Relaxed structures from a DFT study of a free-standing (-101) film of 8 cation layers cut from monoclinic (P21/c) Hf0.5Zr0.5O2; Hf and Zr in alternate planes, at +3% biaxial strain, bare

They can include metastable forms, forms that only their symmetry keeps from distorting, and reference structures, such as a clean host or a free molecule. Many lattices were held, and may come from another functional. Learned potentials proposed many of the starting structures, and made any amorphous part.

A bulk crystal (Hf0.5Zr0.5O2), relaxed in r2SCAN+rVV10 with the lattice of the film's plane held:
{"group": "P2_1", "cell": {"a": 5.042, "b": 5.365, "c": 5.274, "beta": 95.66}, "sites": [["Hf", "2a", 0.2242, 0.5411, 0.0375], ["O", "2a", 0.0508, 0.2411, 0.269], ["O", "2a", 0.053, 0.2626, 0.7732], ["O", "2a", 0.4175, 0.6503, 0.4132], ["O", "2a", 0.4241, 0.844, 0.9158], ["Zr", "2a", 0.2248, 0.9609, 0.5366]]}

A film (8 Hf, 32 O and 8 Zr atoms), relaxed in r2SCAN+rVV10:
48
Lattice="5.3651 0 0 0 6.928 0 0 0 28.5" pbc="T T F"
O 5.325 2.627 7.013
O 1.316 5.862 7.534
O 4.179 6.174 7.847
Hf 0.22 0.828 7.895
Zr 0.02 4.39 7.978
O 2.1 1.097 8.593
Zr 2.602 5.938 9.252
O 1.498 3.91 9.362
O 4.826 1.568 9.508
O 4.026 4.199 9.557
Hf 2.912 2.345 9.957
O 0.656 6.091 10.3
O 3.215 0.19 10.793
Hf 0.239 4.153 11.24
O 1.334 2.183 11.327
Zr 5.149 0.579 11.562
O 4.085 2.656 11.689
O 1.923 4.429 12.316
O 4.632 5.442 12.433
O 1.375 0.343 13.163
Zr 2.493 2.338 13.158
O 3.976 0.785 13.453
Hf 2.881 5.775 13.532
O 0.708 2.591 14.169
O 3.391 3.735 14.33
Hf 0.199 0.551 14.968
O 1.293 5.542 15.048
Zr 5.176 3.988 15.342
O 4.057 5.983 15.337
O 1.95 0.886 16.067
O 4.607 1.899 16.185
O 1.404 3.671 16.811
Zr 2.467 5.747 16.939
O 4.016 4.144 17.174
Hf 2.922 2.173 17.26
O 0.532 6.138 17.705
O 3.339 0.236 18.2
Hf 0.229 3.982 18.542
O 1.345 2.129 18.943
O 2.142 4.76 18.993
O 4.182 2.418 19.138
Zr 5.286 0.391 19.248
O 4.784 5.232 19.907
Zr 2.703 1.94 20.522
Hf 2.903 5.502 20.605
O 1.496 0.156 20.654
O 3.999 0.467 20.965
O 2.647 3.703 21.487

A film (8 Hf, 32 O and 8 Zr atoms), relaxed in r2SCAN+rVV10:
48
Lattice="5.3651 0 0 0 6.928 0 0 0 28.4" pbc="T T F"
O 2.764 4.48 6.994
O 1.381 0.728 7.492
O 3.893 1.035 7.812
Zr 2.487 2.64 7.838
Hf 2.688 6.219 7.964
O 0.572 2.869 8.55
Hf 0.108 0.806 9.204
O 1.207 5.731 9.309
O 3.21 3.363 9.48
O 4.041 6.03 9.524
Zr 5.151 4.148 9.905
O 1.997 0.99 10.273
O 4.799 1.93 10.755
Zr 2.449 5.953 11.221
O 1.357 3.953 11.287
Hf 2.909 2.382 11.517
O 3.972 4.424 11.649
O 0.709 6.188 12.246
O 3.364 0.336 12.425
O 1.323 2.166 13.106
Hf 0.199 4.138 13.103
O 4.086 2.605 13.403
Zr 5.18 0.654 13.473
O 1.954 4.435 14.116
O 4.638 5.497 14.285
Zr 2.497 2.349 14.926
O 1.403 0.398 14.997
O 4.005 0.837 15.294
Hf 2.882 5.793 15.296
O 0.682 2.666 15.976
O 3.394 3.742 16.152
O 1.291 5.506 16.751
Hf 0.227 0.621 16.883
O 4.039 5.978 17.113
Zr 5.132 3.979 17.179
O 2.116 1.072 17.648
O 4.68 2.014 18.126
Zr 2.468 5.784 18.495
O 1.36 3.901 18.876
O 0.526 6.567 18.919
O 3.89 4.201 19.089
Hf 2.791 2.198 19.196
O 3.256 0.135 19.85
Hf 0.006 3.713 20.435
Zr 5.17 0.364 20.562
O 1.21 1.969 20.587
O 4.063 2.276 20.908
O 0.083 5.452 21.406
